Relaxed structures: P63/mmc Zr3Al3C5(0001) on Fddd TiSi2(010)

9 cells of Zr3Al3C5(0001) on 4 of TiSi2(010), with [2-1-10] along [100]; the film is strained by −2.1% and −4.8% in the plane and +2.0% along its normal. The learned potential PET-MAD placed the film on the substrate, for up to three pairs of terminations. DFT then relaxed up to 6 Å on each side of the interface, with the rest of the substrate held and the rest of the film rigid, and the same atoms of each slab alone.

The interface (27 Al, 45 C, 48 Si, 24 Ti and 27 Zr atoms), relaxed in r2SCAN+rVV10:
171
Lattice="9.5545 0 0 4.7772 8.5082 0 0 0 40.32" pbc="T T F"
Si 3.573 2.115 7.361
Si 8.35 2.115 7.361
Si 5.962 6.37 7.361
Si 10.739 6.37 7.361
Ti 2.394 4.252 7.895
Ti 7.171 4.252 7.895
Ti 4.782 8.506 7.895
Ti 9.56 8.506 7.895
Si 5.971 2.13 8.636
Si 10.749 2.13 8.636
Si 8.36 6.384 8.636
Si 13.137 6.384 8.636
Si 2.391 0.001 9.04
Si 7.168 0.001 9.04
Si 4.779 4.255 9.04
Si 9.556 4.255 9.04
Ti 3.581 2.128 9.968
Ti 8.358 2.128 9.968
Ti 5.969 6.383 9.968
Ti 10.746 6.383 9.968
Si 4.777 0.001 10.651
Si 9.554 0.001 10.651
Si 7.165 4.255 10.651
Si 11.942 4.255 10.651
Si 5.968 2.126 11.208
Si 10.745 2.126 11.208
Si 8.357 6.38 11.208
Si 13.134 6.38 11.208
Ti 2.389 0.001 11.941
Ti 7.166 0.001 11.941
Ti 4.778 4.255 11.941
Ti 9.555 4.255 11.941
Si 3.583 2.127 12.666
Si 8.36 2.127 12.666
Si 5.971 6.381 12.666
Si 10.749 6.381 12.666
Si 0 0 13.287
Si 4.777 0 13.287
Si 2.389 4.254 13.287
Si 7.166 4.254 13.287
Ti 5.962 2.136 14.019
Ti 10.74 2.134 14.065
Ti 3.585 6.38 14.086
Ti 8.359 6.379 14.065
Si 7.157 0.019 14.652
Si 4.786 4.259 14.748
Si 7.159 8.503 14.731
Si 9.548 4.256 14.754
Si 3.568 2.15 15.299
Si 10.748 6.371 15.347
Si 8.357 2.14 15.352
Si 5.975 6.38 15.371
Ti 0.002 0.002 16.042
Ti 4.763 0.003 16.002
Ti 7.165 4.261 16.055
Ti 11.928 4.251 16.073
Si 5.875 2.221 16.691
Si 8.387 6.358 16.827
Si 10.665 2.132 16.918
Si 3.646 6.341 16.976
Si 12 8.398 17.116
Si 2.414 0.022 17.317
Si 4.841 4.308 17.534
Si 9.534 4.217 17.611
Ti 3.567 2.185 17.97
Ti 10.706 6.423 18.046
Ti 8.219 2.056 18.081
Ti 6.066 6.441 18.167
Si 5.48 0.569 18.481
Si 9.545 0.012 18.638
Si 2.485 4.355 18.614
Si 7.212 4.273 18.651
Al 4.829 5.612 20.643
Al 9.572 2.729 20.655
Al 3.243 2.805 20.699
Al 6.472 2.753 20.666
Al 7.991 5.589 20.692
Al 11.249 5.581 20.736
Al 6.409 8.422 20.676
Al 9.637 8.446 20.738
Al 12.819 8.475 20.706
C 9.615 6.539 21.442
C 3.237 0.883 21.473
C 4.86 3.722 21.502
C 6.423 6.557 21.522
C 12.814 6.574 21.532
C 6.454 0.89 21.562
C 9.63 0.877 21.627
C 8.034 3.718 21.615
C 11.182 3.699 21.555
Zr 1.652 1.815 23.014
Zr 4.848 1.818 23.022
Zr 8.033 1.82 23.047
Zr 3.251 4.647 23.023
Zr 6.433 4.648 23.015
Zr 9.614 4.637 23.023
Zr 4.842 7.489 23.028
Zr 8.021 7.484 23.024
Zr 11.22 7.489 23.036
C 9.616 8.443 24.343
C 3.255 2.775 24.358
C 6.428 2.773 24.366
C 9.626 2.776 24.372
C 4.84 5.607 24.362
C 8.026 5.619 24.355
C 11.216 5.61 24.359
C 6.446 8.439 24.362
C 12.799 8.44 24.373
Zr 3.249 0.887 25.745
Zr 6.436 0.889 25.748
Zr 4.843 3.723 25.748
Zr 6.435 6.559 25.745
Zr 9.618 6.557 25.743
Zr 9.621 0.887 25.752
Zr 8.027 3.724 25.75
Zr 11.211 3.724 25.751
Zr 12.802 6.561 25.75
C 1.656 1.828 27.169
C 4.841 1.828 27.169
C 8.026 1.828 27.169
C 3.249 4.664 27.169
C 6.434 4.664 27.169
C 9.618 4.664 27.169
C 4.841 7.5 27.169
C 8.026 7.5 27.169
C 11.211 7.5 27.169
Zr 3.249 2.784 28.453
Zr 6.434 2.784 28.453
Zr 9.618 2.784 28.453
Zr 4.841 5.621 28.453
Zr 8.026 5.621 28.453
Zr 11.211 5.621 28.453
Zr 6.434 8.457 28.453
Zr 9.618 8.457 28.453
Zr 12.803 8.457 28.453
C 3.249 0.891 29.898
C 6.434 0.891 29.898
C 9.619 0.891 29.898
C 4.842 3.727 29.898
C 8.027 3.727 29.898
C 11.212 3.727 29.898
C 6.434 6.563 29.898
C 9.619 6.563 29.898
C 12.804 6.563 29.898
Al 1.658 1.843 30.803
Al 4.842 1.843 30.803
Al 8.027 1.843 30.803
Al 3.25 4.679 30.803
Al 6.435 4.679 30.803
Al 9.62 4.679 30.803
Al 4.842 7.515 30.803
Al 8.027 7.515 30.803
Al 11.212 7.515 30.803
C 1.653 1.844 32.766
C 4.838 1.844 32.766
C 8.023 1.844 32.766
C 3.245 4.68 32.766
C 6.43 4.68 32.766
C 9.615 4.68 32.766
C 4.838 7.516 32.766
C 8.023 7.516 32.766
C 11.207 7.516 32.766
Al 3.245 0.875 33.029
Al 6.43 0.875 33.029
Al 9.615 0.875 33.029
Al 4.838 3.711 33.029
Al 8.023 3.711 33.029
Al 11.207 3.711 33.029
Al 6.43 6.547 33.029
Al 9.615 6.547 33.029
Al 12.8 6.547 33.029

The strained slab of P63/mmc Zr3Al3C5(0001) alone (27 Al, 45 C and 27 Zr atoms), relaxed in r2SCAN+rVV10:
99
Lattice="9.5545 0 0 4.7772 8.5082 0 0 0 25.6" pbc="T T F"
Al 3.21 2.771 6.664
Al 6.394 2.771 6.664
Al 9.579 2.771 6.664
Al 4.802 5.607 6.664
Al 7.987 5.607 6.664
Al 11.172 5.607 6.664
Al 6.394 8.443 6.664
Al 9.579 8.443 6.664
Al 12.764 8.443 6.664
C 3.209 0.892 7.316
C 6.394 0.892 7.316
C 9.579 0.892 7.316
C 4.801 3.728 7.316
C 7.986 3.728 7.316
C 11.171 3.728 7.316
C 6.394 6.564 7.316
C 9.579 6.564 7.316
C 12.764 6.564 7.316
Zr 1.617 1.819 8.958
Zr 4.802 1.819 8.958
Zr 7.987 1.819 8.958
Zr 3.21 4.655 8.958
Zr 6.395 4.655 8.958
Zr 9.579 4.655 8.958
Zr 4.802 7.492 8.958
Zr 7.987 7.492 8.958
Zr 11.172 7.492 8.958
C 3.212 2.781 10.243
C 6.397 2.781 10.243
C 9.582 2.781 10.243
C 4.805 5.617 10.243
C 7.99 5.617 10.243
C 11.175 5.617 10.243
C 6.397 8.453 10.243
C 9.582 8.453 10.243
C 12.767 8.453 10.243
Zr 3.212 0.897 11.646
Zr 6.397 0.897 11.646
Zr 9.582 0.897 11.646
Zr 4.805 3.733 11.646
Zr 7.99 3.733 11.646
Zr 11.174 3.733 11.646
Zr 6.397 6.569 11.646
Zr 9.582 6.569 11.646
Zr 12.767 6.569 11.646
C 1.621 1.843 13.059
C 4.806 1.843 13.059
C 7.991 1.843 13.059
C 3.214 4.679 13.059
C 6.398 4.679 13.059
C 9.583 4.679 13.059
C 4.806 7.515 13.059
C 7.991 7.515 13.059
C 11.176 7.515 13.059
Zr 3.214 2.799 14.343
Zr 6.399 2.799 14.343
Zr 9.583 2.799 14.343
Zr 4.806 5.635 14.343
Zr 7.991 5.635 14.343
Zr 11.176 5.635 14.343
Zr 6.399 8.471 14.343
Zr 9.583 8.471 14.343
Zr 12.768 8.471 14.343
C 3.214 0.906 15.789
C 6.399 0.906 15.789
C 9.584 0.906 15.789
C 4.807 3.742 15.789
C 7.992 3.742 15.789
C 11.176 3.742 15.789
C 6.399 6.578 15.789
C 9.584 6.578 15.789
C 12.769 6.578 15.789
Al 1.623 1.858 16.694
Al 4.807 1.858 16.694
Al 7.992 1.858 16.694
Al 3.215 4.694 16.694
Al 6.4 4.694 16.694
Al 9.585 4.694 16.694
Al 4.807 7.53 16.694
Al 7.992 7.53 16.694
Al 11.177 7.53 16.694
C 1.618 1.859 18.656
C 4.803 1.859 18.656
C 7.988 1.859 18.656
C 3.21 4.695 18.656
C 6.395 4.695 18.656
C 9.58 4.695 18.656
C 4.803 7.531 18.656
C 7.988 7.531 18.656
C 11.172 7.531 18.656
Al 3.21 0.889 18.92
Al 6.395 0.889 18.92
Al 9.58 0.889 18.92
Al 4.803 3.726 18.92
Al 7.987 3.726 18.92
Al 11.172 3.726 18.92
Al 6.395 6.562 18.92
Al 9.58 6.562 18.92
Al 12.765 6.562 18.92

The interface (27 Al, 45 C, 48 Si, 24 Ti and 27 Zr atoms), relaxed in r2SCAN+rVV10:
171
Lattice="9.5545 0 0 4.7772 8.5082 0 0 0 38.4" pbc="T T F"
Si 3.573 2.115 6.67
Si 8.35 2.115 6.67
Si 5.962 6.37 6.67
Si 10.739 6.37 6.67
Ti 2.394 4.252 7.204
Ti 7.171 4.252 7.204
Ti 4.782 8.506 7.204
Ti 9.56 8.506 7.204
Si 5.971 2.13 7.946
Si 10.749 2.13 7.946
Si 8.36 6.384 7.946
Si 13.137 6.384 7.946
Si 2.391 0.001 8.35
Si 7.168 0.001 8.35
Si 4.779 4.255 8.35
Si 9.556 4.255 8.35
Ti 3.581 2.128 9.278
Ti 8.358 2.128 9.278
Ti 5.969 6.383 9.278
Ti 10.746 6.383 9.278
Si 4.777 0.001 9.961
Si 9.554 0.001 9.961
Si 7.165 4.255 9.961
Si 11.942 4.255 9.961
Si 5.968 2.126 10.518
Si 10.745 2.126 10.518
Si 8.357 6.38 10.518
Si 13.134 6.38 10.518
Ti 2.389 0.001 11.251
Ti 7.166 0.001 11.251
Ti 4.778 4.255 11.251
Ti 9.555 4.255 11.251
Si 3.583 2.127 11.975
Si 8.36 2.127 11.975
Si 5.971 6.381 11.975
Si 10.749 6.381 11.975
Si 0 0 12.597
Si 4.777 0 12.597
Si 2.389 4.254 12.597
Si 7.166 4.254 12.597
Ti 5.959 2.142 13.325
Ti 1.201 2.109 13.352
Ti 8.379 6.371 13.381
Ti 13.129 6.383 13.36
Si 7.139 0.011 13.941
Si 9.593 4.249 13.995
Si 4.753 4.259 14.052
Si 7.204 8.504 14.069
Si 8.36 2.139 14.635
Si 5.984 6.375 14.645
Si 3.573 2.135 14.676
Si 10.751 6.375 14.665
Ti 0.017 0.022 15.266
Ti 7.173 4.247 15.322
Ti 11.947 4.273 15.465
Ti 9.56 8.507 15.45
Si 5.914 2.197 16.08
Si 1.205 2.096 16.169
Si 3.642 6.356 16.177
Si 8.369 6.393 16.221
Si 11.986 8.441 16.397
Si 9.5 4.292 16.563
Si 7.138 8.505 16.717
Si 4.764 4.263 16.752
Ti 8.353 2.063 17.447
Ti 6.024 6.349 17.431
Ti 3.585 2.126 17.55
Ti 10.809 6.393 17.499
Si 14.091 8.241 17.722
Si 7.119 4.193 17.838
Si 5.769 0.728 18.032
Si 11.025 3.587 18.174
C 9.142 0.739 19.295
Al 4.325 5.382 19.416
C 7.546 3.531 19.604
Al 6.098 8.259 19.55
Al 5.866 2.601 19.728
Al 7.565 5.544 19.712
Al 12.337 8.19 19.745
Al 9.102 8.238 19.767
C 12.298 6.337 19.858
C 5.899 6.404 19.889
C 5.992 0.712 19.972
C 2.806 0.757 19.999
C 10.689 3.524 20.031
C 4.315 3.566 19.967
C 9.18 6.407 19.963
Al 9.107 2.505 20.131
Al 10.711 5.404 20.111
Al 2.767 2.584 20.181
Al 5.95 0.701 21.947
Al 4.389 3.596 21.949
Al 7.453 3.593 21.912
Al 5.914 6.364 21.87
Al 12.385 6.35 21.901
Al 2.772 0.649 21.968
Al 9.158 0.579 22.023
Al 10.72 3.542 22.023
Al 9.109 6.41 21.952
C 9.068 2.516 22.398
C 2.765 2.576 22.698
C 5.95 2.586 22.718
C 7.531 5.418 22.711
C 10.727 5.423 22.691
C 5.959 8.227 22.749
C 12.322 8.226 22.687
C 4.367 5.427 22.777
C 9.148 8.26 22.777
Zr 10.733 7.315 24.249
Zr 1.192 1.625 24.292
Zr 4.361 1.648 24.253
Zr 7.534 1.643 24.273
Zr 2.769 4.483 24.273
Zr 5.946 4.488 24.274
Zr 9.127 4.515 24.282
Zr 4.363 7.291 24.29
Zr 7.539 7.312 24.26
C 2.766 0.685 25.548
C 5.951 0.685 25.548
C 9.136 0.685 25.548
C 4.358 3.521 25.548
C 7.543 3.521 25.548
C 10.728 3.521 25.548
C 5.951 6.357 25.548
C 9.136 6.357 25.548
C 12.32 6.357 25.548
Zr 2.766 2.57 26.961
Zr 5.95 2.57 26.961
Zr 9.135 2.57 26.961
Zr 4.358 5.406 26.961
Zr 7.543 5.406 26.961
Zr 10.728 5.406 26.961
Zr 5.95 8.242 26.961
Zr 9.135 8.242 26.961
Zr 12.32 8.242 26.961
C 1.172 1.616 28.374
C 4.357 1.616 28.374
C 7.542 1.616 28.374
C 2.765 4.452 28.374
C 5.95 4.452 28.374
C 9.134 4.452 28.374
C 4.357 7.288 28.374
C 7.542 7.288 28.374
C 10.727 7.288 28.374
Zr 2.763 0.657 29.633
Zr 5.948 0.657 29.633
Zr 9.133 0.657 29.633
Zr 4.355 3.494 29.633
Zr 7.54 3.494 29.633
Zr 10.725 3.494 29.633
Zr 5.948 6.33 29.633
Zr 9.133 6.33 29.633
Zr 12.317 6.33 29.633
C 2.767 2.568 31.396
C 5.951 2.568 31.396
C 9.136 2.568 31.396
C 4.359 5.404 31.396
C 7.544 5.404 31.396
C 10.729 5.404 31.396
C 5.951 8.24 31.396
C 9.136 8.24 31.396
C 12.321 8.24 31.396
Al 1.175 1.607 31.917
Al 4.36 1.607 31.917
Al 7.544 1.607 31.917
Al 2.767 4.443 31.917
Al 5.952 4.443 31.917
Al 9.137 4.443 31.917
Al 4.36 7.279 31.917
Al 7.545 7.279 31.917
Al 10.729 7.279 31.917

The strained slab of P63/mmc Zr3Al3C5(0001) alone (27 Al, 45 C and 27 Zr atoms), relaxed in r2SCAN+rVV10:
99
Lattice="9.5545 0 0 4.7772 8.5082 0 0 0 25.6" pbc="T T F"
Al 2.769 2.56 6.68
Al 5.953 2.56 6.68
Al 9.138 2.56 6.68
Al 4.361 5.396 6.68
Al 7.546 5.396 6.68
Al 10.731 5.396 6.68
Al 5.954 8.232 6.68
Al 9.138 8.232 6.68
Al 12.323 8.232 6.68
C 2.764 0.696 6.929
C 5.949 0.696 6.929
C 9.134 0.697 6.93
C 4.356 3.532 6.93
C 7.541 3.532 6.929
C 10.726 3.532 6.929
C 5.949 6.368 6.929
C 9.134 6.369 6.929
C 12.318 6.369 6.929
Al 2.762 0.688 8.898
Al 5.947 0.688 8.898
Al 9.132 0.688 8.898
Al 4.355 3.524 8.898
Al 7.539 3.524 8.898
Al 10.724 3.524 8.898
Al 5.947 6.36 8.898
Al 9.132 6.36 8.898
Al 12.317 6.36 8.898
C 2.762 2.574 9.793
C 5.947 2.574 9.793
C 9.132 2.574 9.793
C 4.354 5.41 9.793
C 7.539 5.41 9.794
C 10.724 5.41 9.793
C 5.947 8.246 9.793
C 9.132 8.246 9.793
C 12.316 8.246 9.793
Zr 1.171 1.636 11.239
Zr 4.356 1.636 11.239
Zr 7.54 1.636 11.239
Zr 2.763 4.472 11.239
Zr 5.948 4.472 11.239
Zr 9.133 4.472 11.239
Zr 4.356 7.308 11.239
Zr 7.54 7.308 11.239
Zr 10.725 7.308 11.239
C 2.762 0.677 12.575
C 5.947 0.677 12.575
C 9.132 0.677 12.575
C 4.355 3.514 12.575
C 7.54 3.514 12.575
C 10.725 3.514 12.575
C 5.947 6.35 12.575
C 9.132 6.35 12.575
C 12.317 6.35 12.575
Zr 2.762 2.562 13.987
Zr 5.947 2.562 13.987
Zr 9.132 2.562 13.987
Zr 4.354 5.398 13.987
Zr 7.539 5.398 13.987
Zr 10.724 5.398 13.987
Zr 5.947 8.234 13.987
Zr 9.132 8.234 13.987
Zr 12.317 8.234 13.987
C 1.169 1.608 15.401
C 4.354 1.608 15.401
C 7.538 1.608 15.401
C 2.761 4.444 15.401
C 5.946 4.444 15.401
C 9.131 4.444 15.401
C 4.354 7.28 15.401
C 7.538 7.28 15.401
C 10.723 7.28 15.401
Zr 2.759 0.65 16.66
Zr 5.944 0.65 16.66
Zr 9.129 0.65 16.66
Zr 4.352 3.486 16.66
Zr 7.537 3.486 16.66
Zr 10.721 3.486 16.66
Zr 5.944 6.322 16.66
Zr 9.129 6.322 16.66
Zr 12.314 6.322 16.66
C 2.763 2.561 18.422
C 5.948 2.561 18.422
C 9.133 2.561 18.422
C 4.356 5.397 18.422
C 7.54 5.397 18.422
C 10.725 5.397 18.422
C 5.948 8.233 18.422
C 9.133 8.233 18.422
C 12.318 8.233 18.422
Al 1.171 1.599 18.944
Al 4.356 1.599 18.944
Al 7.541 1.599 18.944
Al 2.764 4.435 18.944
Al 5.949 4.435 18.944
Al 9.133 4.435 18.944
Al 4.356 7.271 18.944
Al 7.541 7.271 18.944
Al 10.726 7.271 18.944
